Relaxed structures: amorphous SiO2/HfO2 with an oxide layer of 75% Zr and 25% Cs

Each slab has the added oxide between SiO2 below and HfO2 above. Learned potentials melted, quenched and relaxed it. DFT then relaxed only its middle, for up to 12 steps.

A slab (Cs2Hf24O109Si24Zr6), relaxed in r2SCAN:
165
Lattice="10.5 0 0 0 10.5 0 0 0 29" pbc="T T F"
O 3.533 9.895 5.04
O 1.272 0.677 5.129
O 3.287 2.171 5.096
O 3.229 7.18 5.39
O 9.991 2.781 5.483
Si 2.821 0.724 5.643
O 2.45 4.68 5.607
O 9.232 0.253 5.832
O 5.011 3.895 5.784
Si 0.002 1.269 5.89
O 7.404 2.807 5.939
Si 3.462 3.5 6.003
Si 3.416 8.642 6.071
Si 2.376 6.126 6.301
Si 8.826 3.444 6.411
O 8.62 5.064 6.51
O 0.836 6.633 6.463
Si 6.089 3.212 6.787
O 1.993 8.897 6.867
O 4.726 8.61 7.004
O 7.237 9.408 6.958
Si 8.752 9.887 7.132
O 3.221 0.674 7.249
O 6.768 6.92 7.203
O 9.786 8.64 7.304
O 0.48 1.343 7.45
Si 0.744 7.982 7.393
O 5.498 1.942 7.609
O 3.233 3.182 7.602
Si 7.53 5.58 7.626
Si 6.188 8.374 7.621
O 6.457 4.384 7.838
O 3.021 6.167 7.816
O 9.069 2.975 7.953
Si 3.953 1.817 8.151
O 8.807 0.345 8.451
Si 9.789 1.639 8.51
O 1.124 7.595 8.932
O 8.287 5.771 9.066
Si 2.562 6.854 9.22
O 6.127 8.649 9.222
O 3.702 7.903 9.646
O 3.844 1.56 9.691
O 10.196 1.754 10.05
O 2.4 5.777 10.4
Si 4.987 8.508 10.405
Si 8.371 5.356 10.646
O 9.245 3.997 10.903
O 4.608 9.938 11.047
Si 4.257 1.022 11.157
O 6.838 5.182 11.189
Cs 9.038 9.343 11.236
Si 9.652 2.519 11.395
O 9.152 6.481 11.488
O 5.684 7.551 11.516
O 5.61 1.785 11.611
Si 2.853 6.036 11.949
O 2.961 1.357 12.042
O 8.307 1.797 11.972
Si 5.825 6.037 12.13
O 4.339 5.36 12.165
O 2.943 7.588 12.331
O 0.388 2.314 12.423
Si 6.83 1.607 12.684
O 1.678 5.377 12.888
Si 1.814 1.796 13.126
O 6.776 0.075 13.23
Zr 10.163 6.256 13.264
O 0.337 8.112 13.256
O 6.436 6.134 13.631
O 6.625 2.653 13.893
O 8.777 4.732 13.889
O 1.549 0.492 14.043
O 2.337 3.017 14.031
Zr 2.178 8.122 14.157
O 3.752 9.379 14.508
Si 7.723 5.734 14.614
O 8.761 6.997 14.743
Zr 5.7 9.897 14.814
Hf 2.32 4.808 14.953
O 3.347 6.687 15.022
O 0.857 6.372 15.075
O 4.484 1.17 15.238
Cs 9.378 1.643 15.341
O 4.28 4.519 15.413
Zr 5.427 2.91 15.497
Hf 2.707 0.297 15.789
O 6.052 8.186 15.916
O 6.963 5.384 16.018
O 6.776 0.134 16.238
O 1.688 8.983 16.166
Zr 4.939 6.432 16.295
Zr 10.179 7.424 16.461
O 9.038 8.929 16.518
O 1.575 1.65 16.579
O 1.454 4.227 16.62
O 6.454 2.712 17.064
Si 1.852 2.926 17.538
Hf 7.303 9.123 17.479
O 3.58 10.377 17.697
O 9.029 6.427 17.799
O 3.818 7.309 17.799
O 3.426 3.075 17.881
O 5.183 5.163 17.888
O 8.728 0.304 18.08
O 0.794 7.521 18.206
Hf 2.4 8.762 18.217
O 8.439 3.592 18.31
Hf 7.288 5.33 18.344
Hf 7.38 1.744 18.535
O 6.553 7.366 18.47
O 0.819 2.675 18.77
O 6.317 10.295 18.867
O 1.193 9.996 19.221
Hf 4.473 3.68 19.541
Hf 4.506 0.321 19.576
Hf 4.826 6.779 19.581
Hf 10.002 6.861 19.643
Hf 9.907 0.017 19.657
O 5.813 2.106 19.683
Hf 9.948 3.727 19.7
O 0.625 5.294 19.815
O 6.073 5.158 20.014
O 3.691 8.827 19.966
O 9.001 8.781 20.019
O 8.837 1.83 20.149
O 3.455 5.376 20.099
O 8.586 5.431 20.104
O 3.379 1.878 20.166
O 4.628 7.102 21.747
O 4.626 0.103 21.75
O 9.877 0.094 21.765
O 4.627 3.601 21.751
O 9.879 3.595 21.767
O 9.879 7.098 21.768
O 2.099 0.098 21.946
O 2.101 3.601 21.949
O 2.098 7.1 21.944
O 7.351 0.107 21.957
O 7.353 3.603 21.956
O 7.355 7.105 21.956
Hf 3.218 1.85 22.232
Hf 3.217 5.353 22.231
Hf 3.217 8.85 22.229
Hf 8.469 8.856 22.25
Hf 8.469 1.853 22.251
Hf 8.47 5.353 22.252
Hf 0.637 0.096 23.344
Hf 5.878 0.106 23.339
Hf 0.638 3.597 23.346
Hf 5.879 3.604 23.339
Hf 0.637 7.098 23.346
Hf 5.879 7.105 23.336
O 9.847 1.847 23.72
O 4.588 1.857 23.707
O 9.842 5.346 23.724
O 4.586 5.358 23.706
O 4.587 8.855 23.703
O 9.842 8.854 23.723
O 1.788 1.847 23.764
O 7.029 1.857 23.774
O 1.785 5.352 23.764
O 7.027 5.355 23.768
O 1.786 8.845 23.764
O 7.027 8.857 23.77

A slab (Cs2Hf24O109Si24Zr6), relaxed in r2SCAN:
165
Lattice="10.5 0 0 0 10.5 0 0 0 29" pbc="T T F"
O 6.418 1.572 5.067
O 6.151 4.342 5.093
O 4.098 6.416 5.068
O 1.29 6.825 5.112
O 8.534 3.008 5.24
O 9.166 7.465 5.212
O 7.341 9.453 5.373
O 0.769 2.7 5.639
Si 6.956 3.012 5.636
O 6.619 6.899 5.644
O 4.811 10.078 5.632
O 10.021 4.987 5.702
Si 5.498 5.743 5.7
Si 6.309 0.128 5.826
Si 10.364 6.546 5.842
Si 2.75 7.057 5.807
Si 7.791 7.989 5.927
Si 9.867 3.431 6.047
O 2.774 8.665 6.038
O 2.642 0.963 6.097
Si 3.431 10.082 6.46
Si 2.055 2.389 6.595
O 3.116 3.634 6.615
O 5.06 5.32 7.207
O 2.64 6.227 7.201
O 6.863 2.955 7.269
O 6.517 0.387 7.411
O 10.346 6.828 7.453
O 8.091 8.083 7.534
O 9.66 3.035 7.622
Si 3.524 4.917 7.56
O 3.594 10.123 8.067
O 1.585 2.335 8.153
Si 6.589 1.735 8.296
Si 9.029 7.041 8.373
O 8.13 5.674 8.547
Si 0.175 2.583 8.912
O 5.168 2.01 9.043
O 3.352 4.504 9.076
O 7.67 1.572 9.467
Si 3.765 9.685 9.596
O 10.322 1.129 9.654
O 9.597 7.729 9.698
O 5.247 9.11 9.825
Si 7.232 5.649 9.945
O 5.82 4.846 9.997
O 2.804 8.433 9.959
O 0.443 3.591 10.159
Si 4.256 4.676 10.382
O 6.846 7.163 10.396
O 3.611 0.539 10.537
Si 4.674 1.773 10.569
O 7.525 9.7 10.728
Si 7.446 0.805 10.875
Si 6.348 8.607 10.884
O 8.26 5.005 10.994
O 3.57 5.951 11.129
Si 10.226 0.666 11.219
O 4.113 3.211 11.153
Si 2.732 7.381 11.215
Si 10.244 7.942 11.152
O 1.144 7.109 11.33
O 10.434 9.549 11.417
O 6.003 1.336 11.455
O 8.725 1.119 11.803
O 0.669 1.539 12.191
Zr 0.87 3.519 12.202
O 9.248 7.203 12.184
Si 8.727 5.655 12.422
O 5.859 8.683 12.428
O 3.328 8.14 12.478
O 9.924 4.669 12.926
O 7.395 5.693 13.3
Si 4.566 8.511 13.454
O 2.163 3.564 13.651
Cs 6.195 3.117 14.15
O 4.109 9.818 14.266
O 5.046 7.26 14.41
O 2.224 6.838 14.729
O 9.195 7.08 14.886
Zr 7.224 6.843 15.006
Cs 9.313 10.351 15.108
O 4.059 1.863 15.619
Zr 2.583 3.322 15.642
Zr 0.47 6.749 15.645
Zr 3.35 0.086 16.04
O 3.988 4.768 15.991
Hf 3.701 6.744 15.981
O 1.562 1.445 16.127
O 6.928 8.484 16.088
O 0.978 4.816 16.18
O 0.883 8.615 16.23
O 6.936 5.413 16.257
O 4.119 8.658 16.69
O 2.345 6.713 17.702
O 4.792 0.19 17.803
Hf 5.965 8.812 17.752
O 7.471 3.104 17.879
O 2.273 3.294 17.869
O 5.14 6.716 17.921
O 10.251 6.735 17.879
O 2.236 10.265 17.916
O 7.326 10.462 17.926
O 10.249 3.226 18.028
Zr 6.156 4.841 18.01
O 10.182 10.322 18.017
O 4.955 3.195 18.06
Hf 0.999 1.534 18.183
Hf 0.995 4.939 18.234
Hf 0.977 8.611 18.207
Hf 6.255 1.593 18.459
O 7.679 8.274 19.063
O 7.716 5.192 19.287
Hf 8.84 3.255 19.439
Hf 3.671 6.792 19.421
Hf 8.757 10.254 19.423
Hf 3.562 3.311 19.504
Hf 8.929 6.798 19.487
Hf 3.567 10.275 19.5
O 2.413 1.546 19.675
O 2.452 5.081 19.676
O 2.439 8.471 19.663
O 4.965 8.654 19.792
O 7.676 1.532 19.886
O 10.168 1.515 19.909
O 4.96 5.031 19.905
O 10.194 5.012 19.921
O 10.149 8.536 19.911
O 4.927 1.501 20.005
O 3.786 3.288 21.582
O 9.036 3.288 21.584
O 3.786 6.79 21.582
O 9.036 6.789 21.584
O 3.787 10.288 21.581
O 9.036 10.286 21.583
O 1.063 3.285 21.784
O 6.315 3.287 21.78
O 1.064 6.785 21.782
O 6.315 6.786 21.779
O 1.064 10.285 21.781
O 6.314 10.287 21.778
Hf 5.203 1.538 22.066
Hf 10.453 1.533 22.069
Hf 5.203 5.038 22.065
Hf 10.451 5.034 22.07
Hf 5.202 8.537 22.064
Hf 10.451 8.534 22.069
Hf 2.539 3.284 23.169
Hf 7.788 3.286 23.169
Hf 2.539 6.784 23.169
Hf 7.789 6.786 23.169
Hf 2.54 10.283 23.168
Hf 7.787 10.286 23.168
O 3.836 1.536 23.538
O 9.085 1.535 23.541
O 3.834 5.037 23.537
O 9.084 5.038 23.543
O 3.836 8.537 23.54
O 9.085 8.537 23.544
O 1.394 1.533 23.594
O 6.643 1.537 23.591
O 1.394 5.035 23.597
O 6.643 5.038 23.593
O 1.395 8.534 23.594
O 6.644 8.537 23.591

A slab (Cs2Hf24O109Si24Zr6), relaxed in r2SCAN:
165
Lattice="10.5 0 0 0 10.5 0 0 0 30" pbc="T T F"
O 2.559 4.74 5.405
O 4.433 6.752 5.419
O 5.259 4.156 5.475
O 10.474 4.151 5.742
Si 4.066 5.213 5.853
O 2.59 8.597 5.852
O 5.133 9.379 5.915
O 5.955 1.586 5.96
O 10.284 9.016 6.13
O 7.864 3.404 6.153
Si 6.244 3.152 6.339
Si 4.122 8.143 6.258
Si 1.242 4.993 6.357
O 0.971 6.608 6.388
O 7.634 10.082 6.416
Si 6.064 0.06 6.573
Si 1.165 8.214 6.559
Si 9.262 3.897 6.817
Si 8.955 9.348 7.055
O 3.843 5.244 7.452
O 9.126 5.378 7.459
O 8.441 7.936 7.629
O 5.896 3.523 7.885
O 1.379 4.453 7.909
O 4.256 7.725 7.856
O 9.848 2.943 8.032
O 5.434 0.229 8.073
O 1.408 8.662 8.092
O 6.817 6.023 8.233
Si 8.358 6.497 8.309
O 9.446 10.3 8.27
Si 3.867 6.323 8.646
Si 6.134 4.733 8.947
Si 0.545 3.571 9.006
O 2.537 6.652 9.431
Si 6.104 0.133 9.56
Si 8.551 0.182 9.581
O 7.328 1.317 9.574
O 4.854 5.511 9.636
Si 1.884 8.139 9.573
O 1.098 2.277 9.783
O 8.86 6.54 9.823
O 7.357 9.523 9.852
O 0.209 4.735 10.101
O 6.895 4.11 10.219
O 2.876 9.134 10.328
O 0.577 7.633 10.433
Si 10.239 6.221 10.593
O 4.929 0.037 10.652
O 9.699 0.478 10.7
Si 0.582 1.347 11.018
O 1.79 0.415 11.48
Si 3.406 10.309 11.491
Si 6.609 4.339 11.812
O 0.075 2.295 12.219
O 5.107 3.899 12.227
O 10.017 6.112 12.178
O 7.049 5.81 12.296
O 3.869 1.198 12.481
O 7.687 3.462 12.687
O 3.55 9.253 12.791
Cs 7.077 0.631 13.02
Zr 8.708 5.164 13.321
Cs 0.343 8.676 13.263
Zr 3.918 2.881 13.37
O 2.094 3.617 13.355
Si 0.639 2.945 13.592
O 10.058 3.931 14.21
Si 3.648 9.062 14.389
O 0.896 1.665 14.592
O 3.21 7.504 14.694
O 8.315 6.468 14.802
O 5.114 9.298 15.07
O 2.561 9.953 15.227
O 4.659 2.65 15.259
O 5.207 5.978 15.562
Si 3.772 6.631 15.943
Zr 1.25 0.645 16.154
Zr 7.018 6.417 16.179
O 2.747 5.448 16.32
O 10.11 10.037 16.365
Si 4.85 2.333 16.823
O 7.232 8.3 16.869
O 4.368 0.775 17.127
O 0.041 4.771 17.15
Zr 5.379 9.519 17.085
O 7.828 4.969 17.225
O 4.019 7.666 17.222
O 1.007 2.187 17.438
O 6.292 2.65 17.497
Zr 1.907 4.209 17.585
Hf 8.676 9.559 17.592
O 7.045 0.194 17.654
O 3.755 3.106 17.787
Si 9.183 4.597 17.958
O 9.066 3.114 18.696
Hf 7.251 1.843 19.047
O 9.344 8.415 19.032
O 5.138 8.971 19.033
O 9.082 0.549 19.144
O 1.936 5.731 19.148
O 5.219 5.958 19.21
O 1.963 0.607 19.337
O 9.343 5.621 19.261
O 1.942 8.309 19.337
Hf 3.849 7.403 19.418
O 1.879 3.192 19.513
O 5.445 1.136 19.633
Hf 0.241 1.91 19.57
Hf 3.582 1.899 19.62
Hf 0.306 7.213 19.747
O 7.069 3.531 20.342
O 3.952 3.519 20.784
Hf 5.532 4.892 20.799
Hf 5.572 9.925 20.848
Hf 8.793 4.542 20.911
Hf 2.051 4.653 20.914
O 7.21 8.803 20.881
Hf 2.001 9.756 20.894
Hf 8.908 9.778 20.903
O 10.457 3.379 20.971
O 3.812 8.715 21.063
O 7.399 0.805 21.224
O 0.199 8.639 21.182
O 0.23 0.71 21.264
O 3.592 0.747 21.342
O 0.338 5.954 21.338
O 3.626 6.033 21.277
O 7.268 5.864 21.395
O 1.978 4.841 22.979
O 5.48 4.841 22.98
O 8.981 4.841 22.978
O 1.98 10.09 22.981
O 5.478 10.091 22.981
O 8.982 10.09 22.981
O 1.98 2.116 23.173
O 5.48 2.116 23.175
O 8.977 2.116 23.173
O 1.979 7.368 23.171
O 5.479 7.367 23.174
O 8.979 7.367 23.173
Hf 0.228 1.001 23.463
Hf 3.729 1.001 23.464
Hf 7.228 1.002 23.464
Hf 0.228 6.251 23.462
Hf 3.729 6.252 23.462
Hf 7.229 6.252 23.462
Hf 1.98 3.587 24.562
Hf 5.48 3.588 24.563
Hf 8.979 3.588 24.562
Hf 1.979 8.837 24.563
Hf 5.48 8.838 24.564
Hf 8.98 8.837 24.564
O 0.228 4.882 24.936
O 3.728 4.881 24.936
O 7.231 4.881 24.936
O 0.23 10.132 24.938
O 3.729 10.131 24.939
O 7.229 10.13 24.938
O 0.228 2.44 24.986
O 3.729 2.44 24.989
O 7.229 2.439 24.991
O 0.23 7.689 24.987
O 3.728 7.689 24.988
O 7.23 7.689 24.99

A slab (Cs2Hf24O109Si24Zr6), relaxed in r2SCAN:
165
Lattice="10.5 0 0 0 10.5 0 0 0 29" pbc="T T F"
O 8.712 0.802 5.157
O 3.571 0.845 5.324
O 0.924 1.578 5.272
O 3.072 6.178 5.313
O 9.361 3.34 5.399
O 2.744 3.464 5.413
O 8.337 8.736 5.599
O 6.132 10.405 5.555
Si 9.87 1.815 5.737
O 0.664 5.128 5.72
Si 2.43 1.911 5.841
O 8.807 6.131 5.809
O 4.128 8.732 5.783
Si 7.721 10.218 5.901
Si 2.249 4.91 5.961
Si 9.651 4.77 6.143
Si 4.583 10.281 6.082
Si 3.612 7.319 6.369
Si 8.448 7.494 6.639
O 4.711 6.505 7.247
O 9.931 1.533 7.34
O 7.008 7.413 7.333
O 2.352 7.602 7.379
O 2.51 1.845 7.468
O 7.852 10.403 7.513
O 2.392 4.998 7.586
O 4.439 0.126 7.685
O 9.295 4.494 7.715
O 9.434 7.773 7.917
O 7.606 2.42 8.009
O 6.715 4.896 8.097
Si 6.062 6.389 8.108
Si 8.604 1.15 8.194
Si 2.115 6.365 8.418
Si 3.667 1.329 8.487
Si 7.96 3.932 8.468
O 4.771 2.489 8.863
O 0.725 6.714 9.167
Si 10.064 7.775 9.345
O 8.844 0.765 9.732
O 5.798 6.743 9.685
O 2.918 5.965 9.777
O 0.067 9.235 9.774
O 3.087 0.769 9.871
O 8.577 3.841 10.005
O 0.726 4.24 10.056
Si 4.728 3.069 10.407
O 8.88 7.395 10.366
O 3.197 3.535 10.579
O 5.78 4.291 10.592
Si 2.167 4.762 10.637
Si 9.974 10.493 10.599
O 0.715 0.957 10.794
Cs 6.109 9.701 10.822
Si 9.901 4.03 10.999
Si 5.777 5.838 11.089
Si 2.23 0.679 11.252
O 5.014 1.927 11.482
O 2.518 9.636 11.695
Si 8.682 6.679 11.796
O 9.575 5.374 11.877
O 7.122 6.304 11.899
O 9.254 10.059 11.982
O 1.891 5.161 12.149
O 4.613 6.06 12.147
O 10.243 2.987 12.165
O 2.417 1.629 12.586
O 9.178 7.657 12.994
Si 2.347 9.11 13.251
Si 9.66 9.185 13.332
O 6.393 0.943 13.493
Zr 4.525 1.637 13.474
Zr 3.205 5.654 13.544
O 2.666 7.575 13.479
O 0.749 9.377 13.551
Zr 0.859 2.663 13.894
O 4.212 3.576 13.951
O 3.437 10.095 13.997
O 9.565 2.267 14.607
O 1.795 4.293 14.621
O 8.822 9.729 14.572
Zr 7.972 1.068 14.68
Cs 8.99 5.448 15.291
O 4.17 1.529 15.563
O 3.744 5.828 15.602
O 5.022 8.34 15.846
O 1.634 2.087 15.853
Zr 3.385 3.377 15.904
O 6.939 1.748 16.102
O 6.247 5.786 16.126
O 2.062 8.903 16.137
Zr 3.683 9.981 16.077
Si 4.951 6.75 16.201
O 2.536 0.233 17.735
O 4.963 3.483 17.653
O 2.421 3.783 17.72
O 10.475 0.095 17.825
O 10.35 7.028 17.822
O 5.061 10.424 17.789
O 7.563 3.612 17.889
O 10.401 3.637 17.881
O 4.934 6.924 17.879
O 7.532 7.146 17.941
O 7.624 10.45 17.884
Hf 1.14 1.831 17.959
Hf 6.515 1.811 18.027
O 2.31 6.963 17.959
Hf 1.222 8.778 17.969
Hf 6.491 5.296 18.166
Hf 1.146 5.351 18.326
Hf 6.497 8.845 18.315
Hf 9.109 0.063 19.366
Hf 3.767 0.16 19.394
Hf 9.023 3.547 19.384
Hf 3.799 3.575 19.374
Hf 9.033 7.123 19.395
O 7.924 1.795 19.539
O 2.593 1.912 19.493
Hf 3.66 7.058 19.461
O 2.654 8.891 19.477
O 7.962 5.345 19.616
O 5.161 1.812 19.766
O 10.433 1.819 19.786
O 5.191 5.247 19.796
O 2.619 5.265 19.764
O 5.163 8.775 19.846
O 7.898 8.848 19.762
O 10.435 8.816 19.791
O 10.432 5.356 19.891
O 4.035 0.069 21.515
O 9.287 0.063 21.513
O 4.035 3.556 21.506
O 9.29 3.575 21.505
O 4.041 7.046 21.511
O 9.293 7.074 21.504
O 1.313 0.065 21.72
O 6.559 0.067 21.709
O 1.312 3.568 21.707
O 6.564 3.566 21.693
O 1.32 7.069 21.704
O 6.566 7.062 21.695
Hf 0.201 1.818 21.998
Hf 5.443 1.817 21.995
Hf 0.2 5.32 21.991
Hf 5.444 5.312 21.989
Hf 0.2 8.815 22.002
Hf 5.452 8.811 21.993
Hf 2.785 0.063 23.103
Hf 8.031 0.067 23.093
Hf 2.784 3.564 23.094
Hf 8.028 3.57 23.085
Hf 2.784 7.06 23.096
Hf 8.034 7.065 23.086
O 1.633 1.818 23.528
O 4.074 1.817 23.471
O 6.881 1.823 23.518
O 9.32 1.824 23.459
O 1.631 5.318 23.523
O 4.074 5.303 23.465
O 6.879 5.316 23.515
O 9.321 5.324 23.456
O 1.635 8.81 23.533
O 4.076 8.807 23.459
O 6.885 8.813 23.517
O 9.323 8.816 23.469

A slab (Cs2Hf24O109Si24Zr6), relaxed in r2SCAN:
165
Lattice="10.5 0 0 0 10.5 0 0 0 30" pbc="T T F"
O 4.519 5.859 5.48
O 6.736 7.377 5.619
O 4.384 8.617 5.582
O 4.951 3.143 5.815
O 5.227 0.574 6.017
O 8.844 5.83 5.957
Si 5.155 7.275 6.003
O 8.979 3.137 6.156
O 2.621 10.382 6.269
O 0.638 4.596 6.414
Si 4.517 4.554 6.471
Si 4.161 9.939 6.488
Si 8.043 7.101 6.554
O 9.036 8.365 6.616
O 8.569 0.456 6.663
O 1.422 2.11 6.724
Si 9.541 4.578 6.673
Si 5.426 1.963 6.832
Si 8.461 1.982 7.178
O 3.075 4.313 7.165
Si 1.598 0.597 7.305
Si 1.624 3.633 7.278
O 6.899 2.22 7.397
Si 9.264 9.726 7.452
O 0.322 10.137 7.497
O 5.689 4.797 7.578
O 5.017 7.252 7.63
O 7.51 6.721 8.052
O 4.37 9.854 8.128
O 4.508 1.939 8.186
O 9.303 4.631 8.306
Si 6.006 6.187 8.35
O 9.339 2.092 8.559
O 2.257 0.732 8.783
O 1.1 3.578 8.831
O 8.564 9.489 8.92
Si 3.866 0.668 8.969
Si 10.008 3.449 9.191
Cs 2.288 7.481 9.195
O 5.588 6.017 9.926
O 4.311 0.69 10.453
Si 8.891 9.698 10.532
O 9.826 3.365 10.749
O 9.391 0.695 10.854
O 10.085 8.718 11.024
O 4.169 4.085 11.134
Si 4.962 5.487 11.365
O 7.571 9.339 11.354
O 4.969 8.937 11.522
O 1.891 9.91 11.453
Si 9.424 2.065 11.694
O 1.547 7.4 12.004
O 3.922 6.517 12.062
Si 0.815 8.88 12.104
O 7.963 2.463 12.196
Zr 3.674 10.419 12.174
O 1.716 3.965 12.27
Si 6.315 9.141 12.336
Si 3.266 3.416 12.365
O 6.191 5.381 12.486
O 3.329 1.849 12.594
O 0.084 1.999 12.841
Si 2.817 7.253 13.025
O 5.974 0.037 13.173
Si 0.583 3.485 13.381
O 6.623 7.909 13.355
Zr 7.584 3.812 13.61
O 9.639 4.2 13.605
O 3.227 8.741 13.577
O 3.973 4.086 13.659
O 0.516 9.144 13.655
Si 6.285 6.435 13.897
O 6.21 2.534 14.203
O 2.291 6.492 14.375
Si 6.342 0.951 14.525
O 7.499 5.632 14.548
O 1.453 3.622 14.766
O 4.998 6.302 14.84
O 7.852 0.689 15.037
Zr 3.473 5.044 15.2
Hf 1.793 9.208 15.282
O 2.001 0.623 15.356
O 5.157 0.483 15.553
Cs 9.909 6.122 15.912
Zr 1.766 2.282 16.318
O 0.38 8.81 16.531
O 3.595 8.949 16.478
O 3.335 3.629 16.635
O 6.432 8.913 16.603
Si 5.046 9.731 16.591
O 10.319 2.51 16.718
Zr 8.605 1.427 16.774
O 7.339 2.878 16.781
O 8.654 10.237 18.102
O 4.942 10.226 18.173
O 1.874 2.186 18.399
O 5.249 4.831 18.387
O 8.799 4.752 18.433
O 8.714 7.596 18.424
O 1.621 4.7 18.462
O 1.768 7.483 18.47
O 1.77 10.039 18.478
O 5.195 2.338 18.578
O 5.197 7.661 18.614
Hf 7.022 8.728 18.563
Zr 0.054 8.817 18.575
Hf 6.924 3.564 18.722
O 8.74 2.237 18.757
Hf 3.552 3.631 18.784
Hf 3.392 8.78 18.82
Hf 10.436 3.595 18.912
Hf 1.747 0.88 20.02
Hf 5.179 0.944 20.002
Hf 1.695 6.144 19.999
Hf 5.26 6.183 19.986
Hf 8.717 6.183 19.974
O 6.89 10.215 19.994
Hf 8.644 0.786 20.085
O 10.398 10.265 20.103
O 6.994 5.031 20.2
O 3.484 5.054 20.208
O 10.441 5.014 20.348
O 3.51 10.238 20.283
O 3.435 2.298 20.45
O 7.023 7.542 20.402
O 10.485 7.546 20.367
O 0.105 2.289 20.471
O 6.923 2.26 20.47
O 3.416 7.539 20.465
O 1.728 1.139 22.133
O 5.221 1.137 22.134
O 8.715 1.137 22.135
O 1.725 6.396 22.108
O 5.218 6.391 22.112
O 8.717 6.392 22.109
O 1.725 3.666 22.318
O 5.22 3.664 22.328
O 8.721 3.663 22.324
O 1.727 8.922 22.306
O 5.23 8.92 22.309
O 8.725 8.921 22.307
Hf 3.472 2.548 22.62
Hf 6.97 2.55 22.621
Hf 10.473 2.551 22.616
Hf 3.477 7.803 22.588
Hf 6.975 7.802 22.591
Hf 10.476 7.806 22.587
Hf 1.724 5.144 23.697
Hf 5.221 5.144 23.704
Hf 8.722 5.144 23.699
Hf 1.728 10.382 23.71
Hf 5.228 10.382 23.713
Hf 8.725 10.381 23.712
O 3.474 1.176 24.095
O 6.97 1.178 24.096
O 10.474 1.177 24.085
O 3.469 3.993 24.14
O 6.973 3.996 24.139
O 10.475 3.996 24.133
O 3.47 6.435 24.066
O 6.97 6.436 24.067
O 10.472 6.436 24.058
O 3.478 9.232 24.125
O 6.979 9.233 24.13
O 10.477 9.233 24.125
